Relaxed structures from a DFT study of S at the coincidence interface of Ir(111) with Ti-terminated TiN(111)

They can include metastable forms and reference structures, such as a clean host or a free molecule. Learned potentials proposed many of the starting structures, and made any amorphous part.

A periodic cell (Ir95N39STi52), relaxed in r2SCAN with the first 42 atoms held:
187
Lattice="10.8748 0 0 -5.4374 9.4178 0 5.4374 -3.1393 22.7769" pbc="T T T"
N 8.325 -2.415 18.509
N 11.258 -1.698 18.538
N 14.237 -1.001 18.509
N 6.295 -0.256 18.518
N 9.211 0.513 18.538
N 12.149 1.181 18.538
N 10.056 3.412 18.509
N 2.066 4.091 18.518
N 7.945 5.579 18.518
N -0.002 6.277 18.484
N 4.222 1.892 18.575
N 7.121 2.71 18.575
N 4.963 4.812 18.575
Ti 12.946 -2.128 19.702
Ti 5.066 -1.48 19.694
Ti 7.995 -0.733 19.702
Ti 10.873 -0.001 19.678
Ti 2.955 0.66 19.691
Ti 5.984 1.402 19.691
Ti 8.822 2.229 19.691
Ti 11.678 2.857 19.702
Ti 3.658 3.531 19.691
Ti 6.664 4.481 19.691
Ti 9.62 5.127 19.694
Ti 1.621 5.767 19.694
Ti 4.53 6.526 19.691
Ir 9.544 -0.803 21.832
Ir 12.232 -0.751 21.832
Ir 10.843 1.551 21.832
Ir -0.002 6.277 21.841
Ir 4.015 -0.765 21.875
Ir 6.721 -0.771 21.879
Ir 8.104 1.493 21.891
Ir 2.676 1.65 21.891
Ir 9.526 3.86 21.875
Ir 1.407 3.979 21.879
Ir 8.178 6.206 21.879
Ir 2.766 6.319 21.875
Ir 5.526 6.272 21.891
Ir 5.365 1.597 22.014
Ir 6.806 3.848 22.014
Ir 4.136 3.97 22.014
Ir -0.011 1.569 1.383
Ir 2.715 1.579 1.369
Ir 5.472 1.579 1.365
Ir 8.174 1.565 1.367
Ir -1.393 3.934 1.409
Ir 1.332 3.908 1.4
Ir 4.078 3.913 1.368
Ir 6.793 3.952 1.367
Ir -2.711 6.334 1.401
Ir 0.01 6.287 1.444
Ir 2.751 6.251 1.406
Ir 5.456 6.3 1.374
Ir 1.411 8.62 1.401
Ir 4.108 8.63 1.384
Ir -4.067 8.669 1.387
Ir -1.327 8.678 1.403
Ir 1.376 0.812 3.591
Ir 4.102 0.817 3.595
Ir 6.821 0.8 3.596
Ir 9.531 0.796 3.591
Ir -0.001 3.151 3.603
Ir 2.735 3.153 3.595
Ir 5.457 3.154 3.594
Ir 8.16 3.151 3.6
Ir -1.351 5.511 3.615
Ir 1.38 5.498 3.613
Ir 4.109 5.497 3.599
Ir 6.815 5.51 3.597
Ir -2.689 7.882 3.611
Ir 0.031 7.873 3.612
Ir 2.754 7.853 3.599
Ir 5.468 7.863 3.595
Ir 2.743 0.029 5.81
Ir 5.483 0.032 5.81
Ir 8.202 0.029 5.811
Ir 10.907 0.028 5.808
Ir 1.384 2.371 5.825
Ir 4.105 2.369 5.822
Ir 6.83 2.384 5.818
Ir 9.541 2.385 5.82
Ir 0.022 4.727 5.817
Ir 2.745 4.713 5.807
Ir 5.454 4.732 5.826
Ir 8.168 4.744 5.818
Ir -1.333 7.099 5.8
Ir 1.405 7.083 5.81
Ir 4.112 7.083 5.813
Ir 6.815 7.099 5.81
Ir 6.867 -0.751 8.018
Ir 9.567 -0.772 8.024
Ir 4.145 -0.727 8.014
Ir 12.276 -0.737 8.045
Ir 2.768 1.584 8.036
Ir 5.491 1.609 8.031
Ir 8.184 1.62 8.034
Ir 10.884 1.597 8.041
Ir 4.128 3.914 8.017
Ir 6.812 3.96 8.031
Ir 9.513 3.998 8.046
Ir -0.001 6.339 7.986
Ir 2.756 6.287 8.027
Ir 5.49 6.298 8.034
Ir 8.177 6.346 8.008
Ir 1.336 3.932 8.052
S 1.883 5.208 9.951
Ir -1.313 5.616 10.215
Ir 0.118 7.889 10.188
Ir 4.198 0.796 10.316
Ir 6.904 0.811 10.32
Ir -0.112 3.12 10.328
Ir 8.162 3.27 10.318
Ir 4.141 5.481 10.312
Ir 6.865 5.594 10.317
Ir 2.816 7.88 10.264
Ir -2.619 7.954 10.311
Ir 1.361 0.826 10.355
Ir 9.568 0.771 10.351
Ir 2.692 3.088 10.364
Ir 5.492 3.156 10.36
Ir 5.504 7.878 10.364
Ti 1.7 5.857 12.262
Ti 4.882 -1.46 12.5
Ti 7.87 -0.688 12.496
Ti 10.864 -0.024 12.516
Ti 2.874 0.713 12.488
Ti 5.787 1.458 12.502
Ti 8.77 2.105 12.478
Ti 0.867 2.848 12.525
Ti 3.805 3.634 12.525
Ti 6.674 4.282 12.496
Ti 9.599 4.912 12.506
Ti 4.606 6.559 12.512
Ti 7.473 7.182 12.499
N 9.566 -1.191 13.644
N 0.439 4.576 13.58
N 3.305 5.323 13.617
N 9.162 6.683 13.624
N 1.2 7.471 13.583
N 12.525 -0.525 13.654
N 4.564 0.225 13.667
N 7.49 0.977 13.682
N 10.46 1.672 13.657
N 2.533 2.397 13.682
N 5.424 3.124 13.71
N 8.334 3.813 13.682
N 6.231 5.997 13.675
Ti 6.243 -0.247 14.847
Ti 2.078 4.112 14.82
Ti -0.007 6.246 14.786
Ti 2.888 6.992 14.817
Ti 11.261 -1.707 14.876
Ti 3.32 -0.994 14.859
Ti 9.184 0.481 14.866
Ti 12.132 1.183 14.878
Ti 4.172 1.91 14.868
Ti 7.091 2.648 14.86
Ti 10.025 3.349 14.863
Ti 4.996 4.818 14.868
Ti 7.919 5.53 14.853
N 12.946 -2.196 16.09
N 5.007 -1.47 16.07
N 7.927 -0.729 16.08
N 10.861 -0.009 16.096
N 2.925 0.7 16.102
N 5.847 1.436 16.112
N 8.777 2.173 16.102
N 11.715 2.891 16.083
N 3.749 3.612 16.106
N 6.67 4.338 16.112
N 9.614 5.06 16.073
N 1.657 5.788 16.06
N 4.565 6.512 16.091
Ti 6.679 -1.933 17.316
Ti 9.598 -1.207 17.315
Ti 12.54 -0.506 17.318
Ti 4.605 0.227 17.344
Ti 7.538 0.971 17.332
Ti 10.465 1.69 17.318
Ti 2.504 2.395 17.329
Ti 8.361 3.873 17.341
Ti 0.421 4.582 17.32
Ti 3.326 5.304 17.333
Ti 6.249 6.039 17.334
Ti 9.196 6.745 17.326
Ti 5.432 3.134 17.377

A periodic cell (Ir95N39STi52), relaxed in r2SCAN with the first 42 atoms held:
187
Lattice="10.8748 0 0 -5.4374 9.4178 0 5.4374 -3.1393 22.7769" pbc="T T T"
N 8.325 -2.415 18.509
N 11.258 -1.698 18.538
N 14.237 -1.001 18.509
N 6.295 -0.256 18.518
N 9.211 0.513 18.538
N 12.149 1.181 18.538
N 10.056 3.412 18.509
N 2.066 4.091 18.518
N 7.945 5.579 18.518
N -0.002 6.277 18.484
N 4.222 1.892 18.575
N 7.121 2.71 18.575
N 4.963 4.812 18.575
Ti 12.946 -2.128 19.702
Ti 5.066 -1.48 19.694
Ti 7.995 -0.733 19.702
Ti 10.873 -0.001 19.678
Ti 2.955 0.66 19.691
Ti 5.984 1.402 19.691
Ti 8.822 2.229 19.691
Ti 11.678 2.857 19.702
Ti 3.658 3.531 19.691
Ti 6.664 4.481 19.691
Ti 9.62 5.127 19.694
Ti 1.621 5.767 19.694
Ti 4.53 6.526 19.691
Ir 9.544 -0.803 21.832
Ir 12.232 -0.751 21.832
Ir 10.843 1.551 21.832
Ir -0.002 6.277 21.841
Ir 4.015 -0.765 21.875
Ir 6.721 -0.771 21.879
Ir 8.104 1.493 21.891
Ir 2.676 1.65 21.891
Ir 9.526 3.86 21.875
Ir 1.407 3.979 21.879
Ir 8.178 6.206 21.879
Ir 2.766 6.319 21.875
Ir 5.526 6.272 21.891
Ir 5.365 1.597 22.014
Ir 6.806 3.848 22.014
Ir 4.136 3.97 22.014
Ir -0.016 1.579 1.378
Ir 2.71 1.588 1.364
Ir 5.468 1.588 1.363
Ir 8.169 1.575 1.365
Ir -1.399 3.942 1.404
Ir 1.327 3.916 1.399
Ir 4.074 3.92 1.367
Ir 6.789 3.962 1.364
Ir -2.717 6.342 1.398
Ir 0.006 6.296 1.44
Ir 2.748 6.262 1.402
Ir 5.451 6.311 1.367
Ir 1.407 8.631 1.395
Ir 4.105 8.64 1.377
Ir -4.069 8.678 1.376
Ir -1.332 8.691 1.398
Ir 1.363 0.822 3.59
Ir 4.096 0.83 3.595
Ir 6.813 0.816 3.589
Ir 9.523 0.81 3.583
Ir -0.007 3.165 3.595
Ir 2.728 3.172 3.594
Ir 5.449 3.172 3.587
Ir 8.152 3.167 3.596
Ir -1.36 5.53 3.608
Ir 1.375 5.515 3.603
Ir 4.103 5.513 3.59
Ir 6.809 5.528 3.592
Ir -2.703 7.901 3.59
Ir 0.02 7.889 3.599
Ir 2.749 7.868 3.595
Ir 5.459 7.879 3.585
Ir 8.192 0.049 5.804
Ir 10.896 0.049 5.806
Ir 2.737 0.051 5.805
Ir 5.467 0.057 5.794
Ir 1.372 2.388 5.806
Ir 4.097 2.389 5.807
Ir 6.819 2.405 5.813
Ir 9.531 2.403 5.808
Ir 2.736 4.731 5.81
Ir 0.011 4.751 5.801
Ir 5.449 4.753 5.817
Ir 8.158 4.763 5.811
Ir -1.348 7.122 5.795
Ir 1.39 7.112 5.792
Ir 4.099 7.109 5.806
Ir 6.806 7.121 5.806
Ir 4.128 -0.695 7.998
Ir 6.854 -0.712 7.99
Ir 9.544 -0.742 8.04
Ir 12.265 -0.708 8.032
Ir 2.75 1.63 8.037
Ir 5.482 1.632 8.019
Ir 8.179 1.622 8.039
Ir 10.871 1.622 8.033
Ir 1.354 3.953 8.01
Ir 4.1 3.952 8.023
Ir 6.807 3.987 8.024
Ir 9.502 4.006 8.009
Ir 2.75 6.315 7.974
Ir 5.459 6.341 8.017
Ir 0.032 6.368 7.963
Ir 8.165 6.366 8.002
Ir 1.301 5.512 10.146
Ir 4.159 5.5 10.206
Ir -1.328 5.646 10.186
Ir 0.082 7.933 10.155
Ir 4.178 0.841 10.309
Ir 9.541 0.83 10.3
Ir 1.35 0.867 10.346
Ir 6.89 0.873 10.273
Ir -0.055 3.199 10.303
Ir 2.688 3.166 10.308
Ir 8.171 3.278 10.31
Ir 6.824 5.607 10.321
Ir -2.633 7.987 10.321
Ir 5.472 3.183 10.359
Ir 5.559 7.93 10.354
S 2.743 7.107 10.854
Ti 7.861 -0.672 12.414
Ti 4.877 -1.469 12.504
Ti 10.851 -0.041 12.491
Ti 2.871 0.692 12.486
Ti 5.79 1.44 12.497
Ti 8.771 2.087 12.467
Ti 0.885 2.838 12.51
Ti 3.806 3.602 12.497
Ti 6.682 4.264 12.494
Ti 9.611 4.9 12.489
Ti 4.645 6.522 12.547
Ti 7.483 7.168 12.505
Ti 1.695 5.789 12.632
N 9.574 -1.214 13.639
N 12.521 -0.537 13.648
N 10.463 1.665 13.644
N 0.42 4.536 13.644
N 9.167 6.672 13.631
N 1.203 7.479 13.633
N 4.565 0.209 13.66
N 7.494 0.965 13.665
N 2.54 2.379 13.678
N 5.431 3.107 13.704
N 8.347 3.805 13.676
N 3.355 5.297 13.67
N 6.251 5.979 13.686
Ti 6.259 -0.273 14.826
Ti 9.185 0.46 14.842
Ti -0.034 6.243 14.842
Ti 11.276 -1.714 14.876
Ti 3.321 -0.999 14.865
Ti 12.13 1.171 14.869
Ti 4.181 1.891 14.865
Ti 7.1 2.634 14.86
Ti 10.04 3.349 14.854
Ti 2.096 4.072 14.865
Ti 4.999 4.799 14.871
Ti 7.919 5.518 14.85
Ti 2.915 7.008 14.874
N 12.948 -2.201 16.093
N 5.008 -1.468 16.078
N 7.932 -0.725 16.085
N 10.861 -0.015 16.09
N 2.926 0.693 16.101
N 5.852 1.431 16.109
N 8.781 2.159 16.096
N 11.715 2.874 16.092
N 3.762 3.596 16.116
N 6.678 4.324 16.115
N 9.61 5.048 16.084
N 1.662 5.781 16.086
N 4.579 6.506 16.103
Ti 6.68 -1.935 17.329
Ti 9.603 -1.205 17.318
Ti 12.542 -0.506 17.318
Ti 4.609 0.224 17.342
Ti 7.538 0.965 17.326
Ti 10.461 1.685 17.317
Ti 2.507 2.384 17.331
Ti 8.364 3.869 17.344
Ti 0.423 4.577 17.331
Ti 3.328 5.3 17.347
Ti 6.251 6.036 17.334
Ti 9.192 6.744 17.33
Ti 5.434 3.134 17.379

A slab (Ir96N39STi52, net moment 7.7 μB), relaxed in r2SCAN with the first 42 atoms held:
188
Lattice="10.8748 0 0 -5.4374 9.4178 0 0 0 33.45" pbc="T T F"
N 9.21 0.513 12.511
N 1.273 1.18 12.511
N 4.221 1.892 12.548
N 7.12 2.71 12.548
N -0.82 3.412 12.482
N 2.065 4.091 12.491
N 4.962 4.812 12.548
N -2.931 5.579 12.491
N -0.003 6.277 12.458
N 2.887 7.002 12.482
N 5.82 7.72 12.511
N -2.076 8.417 12.482
N 0.857 9.162 12.491
Ti 2.953 0.66 13.664
Ti 5.983 1.402 13.664
Ti 8.821 2.228 13.664
Ti 0.802 2.857 13.676
Ti 3.657 3.531 13.664
Ti 6.663 4.481 13.664
Ti -1.256 5.127 13.667
Ti 1.619 5.767 13.667
Ti 4.529 6.525 13.664
Ti -3.367 7.29 13.676
Ti -0.372 7.937 13.667
Ti 2.556 8.684 13.676
Ti 5.435 9.417 13.651
Ir -0.034 1.551 15.805
Ir -1.351 3.859 15.848
Ir -0.003 6.277 15.814
Ir 2.764 6.319 15.848
Ir 4.106 8.614 15.805
Ir -4.081 8.667 15.805
Ir -1.423 8.653 15.848
Ir 8.103 1.493 15.865
Ir 2.675 1.649 15.865
Ir 1.406 3.979 15.853
Ir -2.698 6.206 15.853
Ir 5.525 6.271 15.865
Ir 1.283 8.647 15.853
Ir 5.364 1.596 15.988
Ir 6.804 3.847 15.988
Ir 4.135 3.97 15.988
S -0.002 6.276 4.777
Ti 10.871 -0.001 6.501
Ti 2.921 0.72 6.506
Ti 5.853 1.448 6.511
Ti 8.784 2.17 6.506
Ti 0.842 2.866 6.509
Ti 3.761 3.62 6.511
Ti 6.688 4.345 6.511
Ti -1.244 5.082 6.486
Ti 1.652 5.8 6.486
Ti 4.597 6.523 6.506
Ti -3.38 7.252 6.509
Ti -0.418 7.949 6.486
Ti 2.528 8.714 6.509
N 4.593 0.261 7.613
N 7.524 0.97 7.62
N -0.42 1.689 7.618
N 2.512 2.412 7.62
N 5.434 3.138 7.621
N 8.346 3.848 7.614
N 0.418 4.58 7.598
N 3.364 5.305 7.614
N 6.267 6.031 7.62
N -1.683 6.761 7.598
N 1.256 7.49 7.598
N 4.179 8.21 7.618
N -3.768 8.932 7.618
Ti 9.199 0.486 8.822
Ti 1.256 1.204 8.822
Ti 4.182 1.93 8.828
Ti 7.107 2.657 8.828
Ti -0.846 3.385 8.819
Ti 2.09 4.104 8.817
Ti 5.014 4.826 8.828
Ti -2.931 5.551 8.817
Ti -0.003 6.277 8.806
Ti 2.924 6.993 8.819
Ti 5.849 7.723 8.822
Ti -2.086 8.454 8.819
Ti 0.832 9.176 8.817
N 2.931 0.716 10.068
N 5.856 1.451 10.077
N 8.784 2.181 10.068
N 0.84 2.895 10.06
N 3.762 3.616 10.077
N 6.685 4.346 10.077
N -1.259 5.07 10.052
N 1.67 5.793 10.052
N 4.588 6.517 10.067
N -3.353 7.238 10.06
N -0.42 7.968 10.052
N 2.504 8.698 10.06
N 5.434 9.416 10.067
Ti 4.613 0.233 11.319
Ti 7.543 0.976 11.312
Ti -0.409 1.696 11.296
Ti 2.508 2.393 11.312
Ti 8.36 3.878 11.319
Ti 0.423 4.586 11.306
Ti 3.33 5.302 11.318
Ti 6.252 6.044 11.312
Ti -1.68 6.753 11.307
Ti 1.249 7.491 11.306
Ti 4.167 8.216 11.296
Ti -3.767 8.918 11.296
Ti 5.434 3.138 11.351
Ir 1.344 0.803 18.115
Ir 9.502 0.763 18.116
Ir 0.006 3.152 18.119
Ir -1.343 5.479 18.135
Ir 1.357 5.517 18.135
Ir -2.714 7.833 18.119
Ir -0.025 7.837 18.136
Ir 2.699 7.848 18.119
Ir 5.457 7.848 18.115
Ir 4.033 0.782 18.155
Ir 6.756 0.759 18.152
Ir 5.434 3.138 18.193
Ir 8.176 3.102 18.156
Ir 2.713 3.184 18.151
Ir 4.094 5.53 18.156
Ir 6.833 5.472 18.151
Ir 8.152 0 20.343
Ir -1.349 2.341 20.345
Ir 1.36 2.354 20.343
Ir 0.008 4.705 20.345
Ir -1.369 7.055 20.344
Ir 1.354 7.072 20.345
Ir 4.08 7.079 20.345
Ir 6.795 7.06 20.343
Ir -2.737 9.412 20.345
Ir 5.435 9.416 20.334
Ir 6.797 2.344 20.364
Ir 4.067 2.356 20.364
Ir -2.708 4.693 20.354
Ir 2.723 4.726 20.354
Ir 5.442 4.714 20.364
Ir -0.021 9.413 20.354
Ir -0.001 1.566 22.577
Ir 2.712 1.565 22.578
Ir 5.434 1.566 22.578
Ir 8.158 1.566 22.578
Ir -1.359 3.921 22.57
Ir 1.357 3.922 22.57
Ir 4.074 3.924 22.578
Ir 6.797 3.923 22.578
Ir -2.721 6.278 22.57
Ir -0.003 6.277 22.564
Ir 2.717 6.28 22.571
Ir 5.435 6.282 22.578
Ir -4.083 8.632 22.577
Ir -1.365 8.63 22.571
Ir 1.358 8.632 22.57
Ir 4.077 8.634 22.577
Ir 1.357 0.782 24.786
Ir 4.075 0.782 24.783
Ir 6.795 0.782 24.783
Ir 9.515 0.783 24.787
Ir 0 3.138 24.782
Ir 2.716 3.139 24.782
Ir 5.436 3.138 24.784
Ir 8.156 3.137 24.783
Ir -1.359 5.491 24.779
Ir 1.357 5.494 24.779
Ir 4.076 5.495 24.783
Ir 6.796 5.492 24.782
Ir -2.722 7.845 24.782
Ir -0.004 7.846 24.779
Ir 2.715 7.848 24.783
Ir 5.435 7.848 24.787
Ir 8.154 0.001 26.956
Ir -1.359 2.353 26.955
Ir 1.361 2.352 26.956
Ir 4.077 2.352 26.954
Ir 6.795 2.353 26.954
Ir 0.001 4.707 26.952
Ir 2.718 4.708 26.953
Ir 5.436 4.707 26.954
Ir 8.155 4.706 26.953
Ir -1.361 7.06 26.952
Ir 1.357 7.063 26.952
Ir 4.076 7.063 26.956
Ir 6.794 7.06 26.956
Ir -2.72 9.415 26.956
Ir -0.003 9.416 26.953
Ir 5.436 9.416 26.958

A slab (Ir96N39STi52, net moment 8 μB), relaxed in r2SCAN with the first 42 atoms held:
188
Lattice="10.8748 0 0 -5.4374 9.4178 0 0 0 33.45" pbc="T T F"
N 9.21 0.513 12.511
N 1.273 1.18 12.511
N 4.221 1.892 12.548
N 7.12 2.71 12.548
N -0.82 3.412 12.482
N 2.065 4.091 12.491
N 4.962 4.812 12.548
N -2.931 5.579 12.491
N -0.003 6.277 12.458
N 2.887 7.002 12.482
N 5.82 7.72 12.511
N -2.076 8.417 12.482
N 0.857 9.162 12.491
Ti 2.953 0.66 13.664
Ti 5.983 1.402 13.664
Ti 8.821 2.228 13.664
Ti 0.802 2.857 13.676
Ti 3.657 3.531 13.664
Ti 6.663 4.481 13.664
Ti -1.256 5.127 13.667
Ti 1.619 5.767 13.667
Ti 4.529 6.525 13.664
Ti -3.367 7.29 13.676
Ti -0.372 7.937 13.667
Ti 2.556 8.684 13.676
Ti 5.435 9.417 13.651
Ir -0.034 1.551 15.805
Ir -1.351 3.859 15.848
Ir -0.003 6.277 15.814
Ir 2.764 6.319 15.848
Ir 4.106 8.614 15.805
Ir -4.081 8.667 15.805
Ir -1.423 8.653 15.848
Ir 8.103 1.493 15.865
Ir 2.675 1.649 15.865
Ir 1.406 3.979 15.853
Ir -2.698 6.206 15.853
Ir 5.525 6.271 15.865
Ir 1.283 8.647 15.853
Ir 5.364 1.596 15.988
Ir 6.804 3.847 15.988
Ir 4.135 3.97 15.988
S 4.178 8.207 4.755
Ti 2.919 0.72 6.505
Ti 5.858 1.446 6.511
Ti 8.773 2.194 6.508
Ti 0.829 2.882 6.504
Ti 3.761 3.627 6.511
Ti 6.678 4.356 6.511
Ti -1.259 5.067 6.502
Ti 1.656 5.779 6.507
Ti 4.591 6.542 6.476
Ti -3.33 7.237 6.506
Ti -0.409 7.973 6.505
Ti 2.53 8.687 6.475
Ti 5.416 9.399 6.473
N 4.6 0.243 7.614
N 7.53 0.976 7.61
N -0.428 1.691 7.607
N 2.51 2.41 7.613
N 5.433 3.138 7.618
N 8.356 3.865 7.614
N 0.416 4.58 7.609
N 3.334 5.31 7.61
N 6.273 6.04 7.611
N -1.674 6.762 7.609
N 1.255 7.478 7.607
N -3.764 8.923 7.606
N 4.177 8.21 7.679
Ti 9.194 0.499 8.821
Ti 1.25 1.197 8.81
Ti 4.184 1.93 8.828
Ti 7.103 2.664 8.829
Ti -0.843 3.384 8.819
Ti 2.084 4.094 8.818
Ti 5.009 4.832 8.822
Ti -2.932 5.555 8.817
Ti -0.006 6.276 8.811
Ti 2.916 6.987 8.823
Ti 5.864 7.722 8.82
Ti -2.086 8.452 8.819
Ti 0.847 9.176 8.811
N 2.929 0.716 10.065
N 5.857 1.452 10.075
N 8.782 2.182 10.067
N 0.84 2.889 10.06
N 3.763 3.615 10.075
N 6.681 4.348 10.076
N -1.259 5.07 10.057
N 1.669 5.791 10.055
N 4.589 6.518 10.066
N -3.354 7.239 10.061
N -0.418 7.969 10.054
N 2.506 8.7 10.06
N 5.434 9.416 10.063
Ti 4.614 0.233 11.318
Ti 7.541 0.978 11.314
Ti -0.406 1.695 11.298
Ti 2.509 2.391 11.311
Ti 8.361 3.877 11.318
Ti 0.423 4.587 11.309
Ti 3.331 5.3 11.32
Ti 6.249 6.041 11.314
Ti -1.682 6.754 11.309
Ti 1.248 7.494 11.31
Ti 4.168 8.217 11.293
Ti -3.767 8.921 11.299
Ti 5.434 3.138 11.351
Ir 1.343 0.803 18.115
Ir 9.501 0.763 18.116
Ir 0.005 3.152 18.119
Ir -1.343 5.479 18.135
Ir 1.356 5.517 18.135
Ir -2.715 7.833 18.119
Ir -0.026 7.837 18.136
Ir 2.698 7.848 18.118
Ir 5.457 7.848 18.115
Ir 4.032 0.782 18.155
Ir 6.755 0.759 18.152
Ir 5.434 3.138 18.193
Ir 8.175 3.103 18.156
Ir 2.713 3.184 18.151
Ir 4.093 5.53 18.155
Ir 6.833 5.472 18.151
Ir 8.151 0 20.343
Ir -1.35 2.341 20.345
Ir 1.359 2.354 20.343
Ir 0.007 4.705 20.345
Ir -1.37 7.055 20.344
Ir 1.354 7.072 20.345
Ir 4.079 7.078 20.345
Ir 6.794 7.06 20.343
Ir -2.738 9.412 20.345
Ir 5.434 9.416 20.334
Ir 6.796 2.344 20.364
Ir 4.066 2.356 20.364
Ir -2.709 4.693 20.354
Ir 2.722 4.726 20.354
Ir 5.441 4.714 20.364
Ir -0.022 9.413 20.354
Ir -0.002 1.566 22.577
Ir 2.711 1.565 22.578
Ir 5.433 1.566 22.578
Ir 8.157 1.566 22.578
Ir -1.36 3.921 22.571
Ir 1.355 3.922 22.57
Ir 4.073 3.925 22.578
Ir 6.796 3.923 22.578
Ir -2.723 6.278 22.571
Ir -0.004 6.277 22.565
Ir 2.715 6.28 22.571
Ir 5.434 6.282 22.578
Ir -4.084 8.632 22.577
Ir -1.366 8.63 22.571
Ir 1.356 8.632 22.57
Ir 4.076 8.634 22.577
Ir 1.355 0.782 24.786
Ir 4.073 0.782 24.783
Ir 6.793 0.783 24.783
Ir 9.513 0.783 24.787
Ir -0.001 3.138 24.783
Ir 2.715 3.139 24.782
Ir 5.434 3.138 24.784
Ir 8.155 3.137 24.783
Ir -1.361 5.491 24.78
Ir 1.355 5.494 24.779
Ir 4.074 5.495 24.783
Ir 6.794 5.492 24.782
Ir -2.723 7.845 24.782
Ir -0.006 7.846 24.779
Ir 2.714 7.848 24.783
Ir 5.433 7.848 24.787
Ir 8.152 0.001 26.956
Ir 1.359 2.352 26.956
Ir 4.075 2.352 26.954
Ir 6.794 2.353 26.955
Ir 9.514 2.353 26.956
Ir -0.001 4.707 26.953
Ir 2.716 4.708 26.953
Ir 5.434 4.707 26.955
Ir 8.154 4.706 26.953
Ir -1.363 7.06 26.952
Ir 1.356 7.063 26.952
Ir 4.074 7.063 26.956
Ir 6.792 7.06 26.955
Ir -2.722 9.415 26.956
Ir -0.004 9.416 26.953
Ir 5.434 9.416 26.958
